Relaxed structures from a DFT study of Si on Hf's site in a stack of monoclinic HfO2(010) between Pt(111) electrodes

They can include metastable forms and reference structures, such as a clean host or a free molecule. Learned potentials proposed many of the starting structures, and made any amorphous part.

A periodic cell (Hf55O112Pt80Si), relaxed in r2SCAN:
248
Lattice="10.9768 0 0 3.1423 9.7328 0 -0.1696 0.1661 30.4492" pbc="T T T"
Pt 6.233 4.588 0.003
Pt 11.852 4.748 0.002
Pt 10.55 7.233 0.042
Pt 6.645 9.65 0.023
Pt 7.553 2.181 0.086
Pt 10.296 2.3 0.072
Pt 9.058 4.794 0.066
Pt 5.126 7.124 0.111
Pt 9.331 9.612 0.058
Pt 11.993 9.565 0.086
Pt 3.792 9.65 0.118
Pt 2.331 7.166 0.198
Pt 2.162 3.903 2.237
Pt 4.908 3.858 2.24
Pt 0.714 1.502 2.327
Pt 3.458 1.461 2.269
Pt 7.67 3.864 2.341
Pt 3.686 6.294 2.315
Pt 6.426 6.297 2.289
Pt 5.148 8.796 2.329
Pt 6.163 1.442 2.404
Pt 10.406 3.899 2.351
Pt 9.153 6.324 2.367
Pt 11.892 6.348 2.401
Pt 7.893 8.754 2.399
Pt 13.374 8.775 2.448
Pt 8.931 1.455 2.47
Pt 10.62 8.778 2.465
Pt 3.535 3.027 4.509
Pt 5.022 5.463 4.543
Pt 2.086 0.606 4.637
Pt 6.287 3.01 4.606
Pt 11.773 3.028 4.623
Pt 2.294 5.469 4.589
Pt 7.764 5.479 4.578
Pt 10.513 5.477 4.649
Pt 6.496 7.917 4.608
Pt 4.809 0.594 4.686
Pt 10.328 0.612 4.721
Pt 9.027 3.035 4.721
Pt 3.769 7.914 4.662
Pt 9.273 7.94 4.673
Pt 12.03 7.923 4.724
Pt 7.583 0.626 4.803
Pt 3.626 4.634 6.785
Pt 6.414 4.617 6.781
Pt 5.144 7.096 6.843
Pt 7.916 7.057 6.846
Pt 2.152 2.164 6.895
Pt 4.882 2.171 6.857
Pt 9.134 4.593 6.925
Pt 11.843 4.621 6.874
Pt 10.639 7.106 6.923
Pt 10.378 2.156 7.029
Pt 2.433 7.076 7.009
Pt 3.851 9.489 6.995
Pt 6.599 9.45 7.024
Pt 7.665 2.212 7.107
Pt 9.33 9.521 7.074
Pt 12.093 9.51 7.095
Pt 5.007 3.813 8.988
Pt 6.467 6.176 9.031
Pt 2.271 3.843 9.051
Pt 3.454 1.277 9.204
Pt 9.262 6.16 9.194
Pt 11.957 6.235 9.219
Pt 3.757 6.299 9.242
Pt 0.625 1.239 9.254
Pt 6.174 1.351 9.303
Pt 10.611 8.65 9.316
Pt 7.746 3.802 9.357
Pt 10.475 3.786 9.384
Pt 7.812 8.47 9.358
Pt 5.127 8.63 9.511
Pt 13.374 8.621 9.495
Pt 8.898 1.333 9.677
O 2.292 3.896 11.069
O 4.389 5.967 11.21
O 0.826 1.323 11.295
O 3.479 1.309 11.283
O 5.981 1.743 11.326
O 7.824 7.588 11.308
O 7.484 4.274 11.418
O 10.404 8.711 11.357
Hf 11.444 3.206 11.732
Hf 6.413 6.069 11.775
Hf 12.361 8.793 11.921
Hf 5.266 9.694 12.147
Hf 7.851 2.396 12.214
Hf 9.593 7.085 12.296
Si 4.731 1.447 12.429
Hf 3.514 4.674 12.45
O 11.784 7.077 12.72
O 9.952 2.463 12.893
O 4.049 0.082 13.135
O 5.461 4.799 13.145
O 3.046 9.008 13.213
O 8.492 0.469 13.307
O 3.973 2.749 13.329
O 5.503 7.863 13.27
O 1.55 4.039 13.412
O 10.122 5.363 13.411
O 7.759 6.408 13.439
O 6.109 1.618 13.555
O 1.529 1.194 13.719
O 3.064 6.05 13.787
O 9.428 8.345 13.849
O 7.79 3.477 13.927
Hf 10.418 1.043 14.331
Hf 11.988 5.85 14.388
Hf 7.358 8.243 14.458
Hf 5.808 3.452 14.61
Hf 3.906 7.618 14.778
Hf 7.03 0.225 14.92
Hf 2.299 2.652 14.921
Hf 8.646 5.098 14.89
O 12.793 7.474 15.418
O 11.271 2.519 15.522
O 8.175 9.773 15.621
O 6.622 4.947 15.669
O 8.933 0.804 15.851
O 4.193 3.238 15.923
O 10.51 5.677 15.931
O 5.8 8.106 15.875
O 3.454 9.342 15.94
O 1.862 4.472 15.998
O 8.16 6.905 16.026
O 6.574 2.007 16.102
O 4.193 6.231 16.334
O 2.648 1.292 16.381
O 8.951 3.738 16.409
O 10.493 8.633 16.428
Hf 10.953 3.881 17.041
Hf 12.525 8.737 16.989
Hf 4.667 1.418 17.076
Hf 6.231 6.344 17.059
Hf 8.135 2.22 17.506
Hf 3.402 4.687 17.463
Hf 9.691 7.079 17.49
Hf 4.964 9.495 17.46
O 10.167 2.328 18.135
O 5.413 4.802 18.15
O 11.743 7.181 18.092
O 7.005 9.617 18.146
O 1.508 4.069 18.515
O 7.771 6.507 18.537
O 3.073 8.931 18.481
O 8.56 0.416 18.574
O 6.189 1.626 18.581
O 3.849 2.859 18.574
O 10.13 5.28 18.598
O 5.412 7.721 18.587
O 1.527 1.105 18.961
O 7.776 3.563 18.975
O 3.078 6.003 18.973
O 9.384 8.403 19.013
Hf 10.465 0.978 19.624
Hf 5.746 3.443 19.634
Hf 12.025 5.867 19.627
Hf 7.337 8.295 19.653
Hf 7.016 0.247 20.072
Hf 2.32 2.654 20.052
Hf 8.587 5.107 20.084
Hf 3.877 7.541 20.063
O 11.28 2.511 20.721
O 6.56 4.965 20.748
O 12.812 7.424 20.717
O 8.131 9.835 20.743
O 8.918 0.807 21.086
O 4.216 3.247 21.093
O 10.487 5.706 21.107
O 5.793 8.109 21.099
O 1.852 4.459 21.166
O 8.136 6.891 21.221
O 3.445 9.334 21.174
O 6.552 2.025 21.252
O 8.929 3.715 21.516
O 4.203 6.185 21.539
O 2.668 1.304 21.555
O 10.454 8.653 21.609
Hf 10.919 3.876 22.194
Hf 6.219 6.331 22.23
Hf 12.498 8.77 22.225
Hf 4.675 1.456 22.252
Hf 3.375 4.642 22.629
Hf 8.097 2.202 22.69
Hf 9.681 7.122 22.686
Hf 4.981 9.515 22.655
O 10.127 2.354 23.325
O 5.37 4.822 23.347
O 11.704 7.235 23.349
O 7.045 9.637 23.358
O 3.826 2.863 23.714
O 1.464 4.058 23.698
O 10.098 5.289 23.704
O 7.768 6.587 23.737
O 5.408 7.715 23.724
O 3.06 8.909 23.67
O 8.528 0.419 23.763
O 6.197 1.612 23.851
O 7.706 3.656 24.008
O 1.537 1.114 24.145
O 3.011 6 24.099
O 9.442 8.383 24.335
Hf 10.458 0.978 24.786
Hf 5.704 3.447 24.795
Hf 11.985 5.831 24.777
Hf 7.377 8.356 24.872
Hf 8.535 5.15 25.164
Hf 3.909 7.474 25.181
Hf 2.331 2.678 25.278
Hf 7.067 0.229 25.445
O 6.576 4.955 25.869
O 11.302 2.421 25.96
O 12.88 7.182 26.131
O 8.197 9.818 26.057
O 8.952 0.708 26.202
O 4.226 3.115 26.203
O 10.375 5.67 26.175
O 5.776 8.115 26.188
O 3.441 9.209 26.237
O 8.927 3.545 26.334
O 1.768 4.416 26.365
O 4.262 6.031 26.637
O 8.101 6.888 26.592
O 6.577 2.015 26.728
O 2.623 1.33 26.773
O 10.613 8.523 27.069
Hf 10.71 3.781 27.329
Hf 6.21 6.299 27.417
Hf 4.58 1.516 27.464
Hf 12.686 8.948 27.466
Hf 5.007 9.425 27.746
Hf 2.629 5.638 27.804
Hf 9.812 6.82 27.91
Hf 7.773 3.175 28.006
O 6.314 4.566 28.408
O 8.938 4.966 28.383
O 11.5 5.431 28.374
O 9.704 2.485 28.506
O 6.911 9.619 28.459
O 2.205 7.386 28.624
O 5.052 7.528 28.555
O 3.234 9.861 28.569
Pt 4.689 2.392 30.118
Pt 3.385 4.787 30.194
Pt 1.953 2.475 30.308
Pt 7.706 7.356 30.415

A periodic cell (Hf55O112Pt80Si), relaxed in r2SCAN:
248
Lattice="10.9768 0 0 3.1423 9.7328 0 -0.1696 0.1661 30.4492" pbc="T T T"
Pt 7.57 2.162 0.041
Pt 10.304 2.286 0.045
Pt 9.07 4.765 0.048
Pt 10.583 7.219 0.034
Pt 12.015 9.546 -0.001
Pt 6.665 9.632 0.025
Pt 9.352 9.593 0.014
Pt 5.166 7.111 0.11
Pt 3.809 9.641 0.126
Pt 2.372 7.16 0.181
Pt 2.207 3.912 2.231
Pt 4.95 3.873 2.224
Pt 6.19 1.445 2.344
Pt 0.747 1.505 2.315
Pt 3.488 1.46 2.272
Pt 7.709 3.879 2.303
Pt 10.45 3.914 2.321
Pt 3.734 6.308 2.308
Pt 6.473 6.315 2.281
Pt 5.18 8.799 2.344
Pt 8.964 1.46 2.398
Pt 9.198 6.343 2.356
Pt 11.94 6.361 2.38
Pt 7.918 8.754 2.385
Pt 10.654 8.786 2.419
Pt 13.407 8.778 2.423
Pt 6.338 3.045 4.544
Pt 3.579 3.052 4.493
Pt 5.074 5.507 4.536
Pt 4.841 0.608 4.643
Pt 11.824 3.042 4.594
Pt 9.091 3.071 4.641
Pt 2.354 5.492 4.566
Pt 7.812 5.516 4.565
Pt 10.573 5.495 4.62
Pt 9.305 7.939 4.649
Pt 6.539 7.957 4.646
Pt 2.132 0.626 4.662
Pt 7.628 0.639 4.685
Pt 10.378 0.63 4.669
Pt 3.817 7.943 4.679
Pt 12.075 7.931 4.688
Pt 6.466 4.674 6.747
Pt 4.963 2.197 6.778
Pt 11.916 4.648 6.826
Pt 3.692 4.655 6.771
Pt 2.25 2.202 6.896
Pt 7.741 2.258 6.906
Pt 9.196 4.641 6.892
Pt 5.199 7.148 6.882
Pt 7.946 7.092 6.884
Pt 10.668 7.089 6.898
Pt 9.367 9.501 6.936
Pt 10.486 2.204 6.956
Pt 2.489 7.08 6.994
Pt 3.935 9.53 7.009
Pt 12.15 9.478 6.96
Pt 6.671 9.516 7.176
Pt 5.093 3.806 8.949
Pt 2.325 3.883 9.03
Pt 6.389 1.413 9.113
Pt 6.498 6.156 9.062
Pt 0.892 1.274 9.233
Pt 9.095 1.349 9.152
Pt 3.795 6.284 9.247
Pt 11.983 6.271 9.196
Pt 10.558 8.616 9.207
Pt 3.732 1.329 9.325
Pt 7.825 3.811 9.284
Pt 10.553 3.825 9.33
Pt 9.281 6.161 9.251
Pt 7.765 8.466 9.445
Pt 13.444 8.621 9.438
Pt 5.146 8.624 9.67
O 2.165 4.109 11.043
O 8.952 1.102 11.143
O 4.198 2.256 11.23
O 4.38 5.887 11.229
O 1.066 1.478 11.318
O 10.343 8.687 11.277
O 7.517 4.202 11.426
O 7.779 7.554 11.352
Hf 11.415 3.282 11.739
Hf 6.403 5.984 11.758
Hf 12.27 8.884 11.815
Hf 4.887 9.516 12.241
Hf 8.004 2.444 12.291
Hf 9.568 7.079 12.28
Hf 3.501 4.553 12.434
Si 4.52 1.545 12.61
O 11.695 7.171 12.81
O 3.783 0.12 12.872
O 9.982 2.537 13.013
O 6.095 1.638 13.138
O 5.46 4.645 13.094
O 3.037 9.023 13.121
O 5.421 7.777 13.341
O 1.521 4.008 13.431
O 10.081 5.349 13.399
O 8.484 0.429 13.495
O 7.704 6.373 13.454
O 3.872 2.682 13.657
O 1.45 1.151 13.84
O 3.052 5.989 13.765
O 9.29 8.397 13.793
O 7.778 3.422 14.062
Hf 10.374 1.036 14.419
Hf 11.955 5.862 14.357
Hf 7.266 8.246 14.403
Hf 5.793 3.456 14.669
Hf 3.844 7.531 14.843
Hf 6.976 0.191 14.911
Hf 8.613 5.114 14.905
Hf 2.201 2.66 15.017
O 4.892 0.15 15.447
O 12.764 7.452 15.438
O 11.172 2.533 15.596
O 6.541 4.988 15.653
O 10.46 5.693 15.922
O 5.749 8.111 15.892
O 3.397 9.32 15.944
O 8.895 0.82 15.959
O 6.521 1.958 16.035
O 4.183 3.271 16.042
O 1.807 4.481 16.044
O 8.099 6.946 16.01
O 4.145 6.224 16.375
O 10.423 8.632 16.395
O 2.581 1.322 16.462
O 8.871 3.799 16.485
Hf 12.48 8.741 17.016
Hf 4.615 1.421 17.081
Hf 10.891 3.915 17.087
Hf 6.193 6.364 17.088
Hf 8.098 2.213 17.513
Hf 3.358 4.665 17.509
Hf 9.634 7.077 17.497
Hf 4.916 9.487 17.478
O 11.682 7.191 18.099
O 6.986 9.582 18.107
O 10.11 2.345 18.174
O 5.378 4.817 18.183
O 6.162 1.635 18.544
O 1.465 4.068 18.548
O 7.738 6.508 18.535
O 3.03 8.934 18.487
O 8.519 0.404 18.601
O 3.816 2.841 18.616
O 10.088 5.297 18.615
O 5.373 7.723 18.605
O 1.496 1.087 18.995
O 7.739 3.553 19.007
O 3.034 6.014 18.994
O 9.347 8.41 19.01
Hf 10.429 0.983 19.648
Hf 5.716 3.444 19.653
Hf 11.988 5.879 19.651
Hf 7.304 8.299 19.668
Hf 6.982 0.249 20.084
Hf 2.283 2.65 20.084
Hf 8.547 5.1 20.106
Hf 3.839 7.543 20.087
O 4.945 0.123 20.726
O 11.245 2.511 20.743
O 12.772 7.439 20.727
O 6.526 4.97 20.764
O 8.885 0.814 21.104
O 4.185 3.255 21.115
O 10.452 5.709 21.119
O 5.76 8.116 21.108
O 6.521 2.024 21.249
O 1.817 4.466 21.182
O 8.102 6.901 21.218
O 3.409 9.336 21.19
O 8.899 3.717 21.532
O 2.635 1.309 21.579
O 4.168 6.191 21.552
O 10.415 8.664 21.615
Hf 10.889 3.881 22.218
Hf 6.185 6.338 22.247
Hf 12.466 8.782 22.247
Hf 4.646 1.462 22.268
Hf 3.345 4.644 22.646
Hf 8.067 2.202 22.704
Hf 9.65 7.125 22.693
Hf 4.95 9.516 22.674
O 10.096 2.354 23.34
O 11.673 7.239 23.348
O 5.34 4.826 23.357
O 7.022 9.633 23.357
O 3.802 2.862 23.725
O 1.441 4.062 23.709
O 10.072 5.293 23.707
O 7.743 6.592 23.735
O 5.377 7.718 23.732
O 3.031 8.916 23.684
O 8.499 0.419 23.78
O 6.172 1.617 23.844
O 7.679 3.663 24.008
O 2.987 6.009 24.106
O 1.516 1.111 24.161
O 9.419 8.382 24.341
Hf 10.434 0.981 24.81
Hf 5.684 3.449 24.805
Hf 11.966 5.846 24.789
Hf 7.356 8.36 24.881
Hf 8.515 5.155 25.167
Hf 3.875 7.482 25.203
Hf 2.311 2.681 25.288
Hf 7.05 0.222 25.461
O 6.559 4.961 25.865
O 11.289 2.425 25.966
O 12.857 7.189 26.132
O 8.176 9.825 26.057
O 8.931 0.715 26.222
O 4.205 3.128 26.213
O 10.354 5.686 26.173
O 5.753 8.12 26.188
O 8.924 3.544 26.312
O 3.416 9.219 26.258
O 1.748 4.42 26.364
O 4.25 6.034 26.642
O 8.079 6.896 26.586
O 6.558 2.024 26.705
O 2.611 1.34 26.784
O 10.59 8.531 27.074
Hf 10.703 3.804 27.323
Hf 6.199 6.301 27.422
Hf 4.568 1.526 27.47
Hf 12.66 8.98 27.523
Hf 5.004 9.427 27.746
Hf 2.622 5.63 27.807
Hf 9.79 6.83 27.915
Hf 7.775 3.165 27.984
O 6.318 4.557 28.389
O 8.942 4.959 28.363
O 11.497 5.456 28.365
O 9.715 2.484 28.481
O 6.906 9.623 28.457
O 2.252 7.39 28.607
O 5.061 7.536 28.558
O 3.25 9.88 28.581
Pt 4.703 2.38 30.113
Pt 3.4 4.773 30.185
Pt 1.97 2.458 30.331
Pt 6.082 4.737 30.429
Pt 11.696 4.906 30.441
Pt 7.741 7.342 30.386

A periodic cell (Hf55O112Pt80Si), relaxed in r2SCAN:
248
Lattice="10.9768 0 0 3.1423 9.7328 0 -0.1696 0.1661 30.4492" pbc="T T T"
Pt 6.236 4.582 0.013
Pt 11.863 4.743 0.01
Pt 10.545 7.22 0.049
Pt 6.654 9.649 0.018
Pt 7.558 2.174 0.092
Pt 10.302 2.297 0.073
Pt 9.065 4.78 0.078
Pt 5.128 7.113 0.116
Pt 3.795 9.639 0.117
Pt 9.338 9.604 0.068
Pt 11.996 9.554 0.093
Pt 2.333 7.154 0.202
Pt 3.455 1.436 2.269
Pt 0.706 1.474 2.327
Pt 4.903 3.833 2.258
Pt 2.156 3.875 2.25
Pt 3.671 6.262 2.33
Pt 6.409 6.259 2.309
Pt 5.134 8.763 2.323
Pt 6.163 1.42 2.417
Pt 7.662 3.835 2.36
Pt 10.391 3.865 2.359
Pt 9.142 6.295 2.391
Pt 11.881 6.314 2.407
Pt 7.878 8.723 2.389
Pt 8.921 1.423 2.479
Pt 10.608 8.747 2.473
Pt 13.364 8.742 2.451
Pt 3.516 2.988 4.535
Pt 2.063 0.558 4.616
Pt 11.752 2.981 4.622
Pt 2.283 5.415 4.62
Pt 4.997 5.399 4.587
Pt 7.715 5.403 4.622
Pt 6.476 7.859 4.6
Pt 4.788 0.555 4.663
Pt 10.309 0.56 4.724
Pt 6.261 2.964 4.651
Pt 9.003 2.979 4.745
Pt 10.487 5.418 4.651
Pt 3.751 7.856 4.667
Pt 9.241 7.874 4.677
Pt 12.003 7.864 4.72
Pt 7.566 0.578 4.81
Pt 2.137 2.107 6.885
Pt 4.882 2.091 6.894
Pt 6.346 4.489 6.901
Pt 9.105 4.538 6.943
Pt 3.633 4.551 6.873
Pt 11.824 4.558 6.874
Pt 5.129 7.013 6.855
Pt 7.881 6.97 6.855
Pt 10.62 7.029 6.934
Pt 10.37 2.103 7.032
Pt 2.413 7.009 7.003
Pt 3.831 9.424 6.978
Pt 6.573 9.386 6.955
Pt 9.294 9.413 7.009
Pt 7.679 2.158 7.145
Pt 12.068 9.447 7.083
Pt 2.238 3.768 9.047
Pt 6.484 6.113 9.054
Pt 0.642 1.193 9.231
Pt 3.497 1.183 9.156
Pt 4.989 3.614 9.227
Pt 9.265 6.106 9.213
Pt 3.788 6.236 9.242
Pt 11.969 6.179 9.211
Pt 6.27 1.246 9.281
Pt 7.865 8.432 9.326
Pt 10.649 8.598 9.308
Pt 7.731 3.712 9.445
Pt 10.45 3.724 9.401
Pt 5.154 8.587 9.435
Pt 13.4 8.569 9.48
Pt 8.93 1.268 9.723
O 2.235 3.905 11.046
O 3.486 1.15 11.204
O 4.389 6.071 11.227
O 0.819 1.311 11.265
O 7.794 7.658 11.315
O 10.391 8.754 11.346
O 4.887 3.164 11.38
O 7.554 4.378 11.473
Hf 11.459 3.185 11.751
Hf 6.398 6.14 11.818
Hf 12.351 8.847 11.906
Hf 7.972 2.522 12.192
Hf 5.225 9.709 12.21
Hf 9.572 7.126 12.276
Si 4.552 1.76 12.351
Hf 3.57 4.641 12.352
O 11.761 7.142 12.719
O 9.919 2.521 12.905
O 6.121 1.712 13.07
O 3.932 0.282 13.218
O 5.504 7.897 13.248
O 3.062 9.046 13.189
O 8.506 0.509 13.322
O 5.454 4.976 13.267
O 1.518 4.073 13.396
O 10.1 5.419 13.405
O 3.878 2.808 13.536
O 7.756 6.482 13.451
O 1.459 1.31 13.682
O 3.059 6.053 13.751
O 9.387 8.431 13.799
O 7.775 3.514 13.949
Hf 11.995 5.883 14.345
Hf 10.415 1.06 14.357
Hf 7.341 8.356 14.414
Hf 5.803 3.53 14.583
Hf 3.886 7.596 14.756
Hf 7.023 0.261 14.877
Hf 8.638 5.168 14.893
Hf 2.272 2.728 14.954
O 12.803 7.501 15.403
O 11.232 2.559 15.54
O 5.045 0.113 15.589
O 6.616 4.97 15.698
O 8.923 0.849 15.86
O 10.503 5.725 15.916
O 5.793 8.15 15.851
O 3.444 9.38 15.91
O 6.57 2.038 15.992
O 4.213 3.306 15.984
O 1.849 4.52 16.004
O 8.15 6.966 16.017
O 4.19 6.271 16.337
O 2.642 1.333 16.363
O 8.935 3.798 16.41
O 10.496 8.67 16.358
Hf 10.934 3.936 17.039
Hf 6.23 6.399 17.047
Hf 12.524 8.776 16.969
Hf 4.661 1.475 17.053
Hf 4.957 9.534 17.437
Hf 8.124 2.263 17.473
Hf 3.403 4.725 17.468
Hf 9.682 7.127 17.467
O 10.139 2.382 18.135
O 11.729 7.236 18.077
O 6.999 9.663 18.121
O 5.403 4.869 18.172
O 6.195 1.682 18.525
O 1.498 4.112 18.514
O 7.767 6.554 18.529
O 3.066 8.974 18.461
O 8.549 0.455 18.556
O 3.846 2.898 18.586
O 10.12 5.336 18.587
O 5.407 7.773 18.577
O 1.516 1.15 18.941
O 7.768 3.605 18.961
O 3.063 6.054 18.968
O 9.375 8.461 18.979
Hf 10.455 1.02 19.606
Hf 5.744 3.488 19.622
Hf 12.017 5.914 19.615
Hf 7.33 8.344 19.633
Hf 2.312 2.691 20.046
Hf 7.015 0.288 20.055
Hf 8.58 5.146 20.073
Hf 3.872 7.582 20.054
O 4.984 0.152 20.718
O 11.273 2.545 20.715
O 6.56 4.999 20.749
O 12.805 7.467 20.708
O 8.913 0.843 21.074
O 4.214 3.287 21.094
O 10.481 5.741 21.099
O 5.791 8.148 21.089
O 6.551 2.06 21.233
O 1.845 4.498 21.159
O 8.132 6.935 21.209
O 3.44 9.373 21.164
O 2.664 1.339 21.547
O 8.925 3.751 21.507
O 4.2 6.225 21.53
O 10.446 8.691 21.591
Hf 4.672 1.493 22.24
Hf 10.915 3.91 22.185
Hf 6.216 6.369 22.22
Hf 12.492 8.807 22.216
Hf 3.371 4.675 22.618
Hf 4.977 9.549 22.645
Hf 8.095 2.237 22.678
Hf 9.678 7.156 22.675
O 10.123 2.385 23.318
O 5.366 4.859 23.341
O 11.699 7.269 23.339
O 7.045 9.668 23.345
O 3.822 2.897 23.708
O 1.461 4.088 23.692
O 10.095 5.322 23.699
O 7.765 6.616 23.73
O 5.407 7.752 23.718
O 3.056 8.94 23.662
O 8.522 0.452 23.755
O 6.193 1.645 23.839
O 7.703 3.686 24.003
O 1.537 1.142 24.14
O 3.006 6.032 24.091
O 9.438 8.413 24.328
Hf 10.455 1.005 24.777
Hf 5.699 3.48 24.782
Hf 11.982 5.86 24.769
Hf 7.373 8.386 24.86
Hf 8.534 5.177 25.16
Hf 3.909 7.5 25.175
Hf 2.331 2.704 25.274
Hf 7.066 0.255 25.441
O 6.572 4.98 25.863
O 11.3 2.445 25.954
O 8.194 9.843 26.049
O 12.879 7.208 26.126
O 8.954 0.724 26.196
O 4.229 3.133 26.197
O 10.377 5.69 26.175
O 5.778 8.133 26.186
O 3.445 9.232 26.231
O 8.92 3.57 26.334
O 1.77 4.441 26.359
O 4.259 6.054 26.632
O 8.102 6.906 26.595
O 6.579 2.029 26.733
O 2.619 1.354 26.776
O 10.612 8.542 27.066
Hf 10.707 3.8 27.324
Hf 6.209 6.315 27.413
Hf 4.58 1.534 27.459
Hf 12.688 8.961 27.457
Hf 5.011 9.439 27.743
Hf 2.63 5.654 27.804
Hf 9.817 6.837 27.91
Hf 7.774 3.191 28.01
O 6.317 4.584 28.412
O 8.942 4.982 28.391
O 11.505 5.436 28.377
O 9.706 2.498 28.503
O 6.916 9.63 28.453
O 2.196 7.398 28.624
O 5.054 7.54 28.559
O 3.236 9.866 28.569
Pt 4.699 2.39 30.124
Pt 3.39 4.783 30.193
Pt 1.963 2.468 30.317
Pt 7.702 7.34 30.435
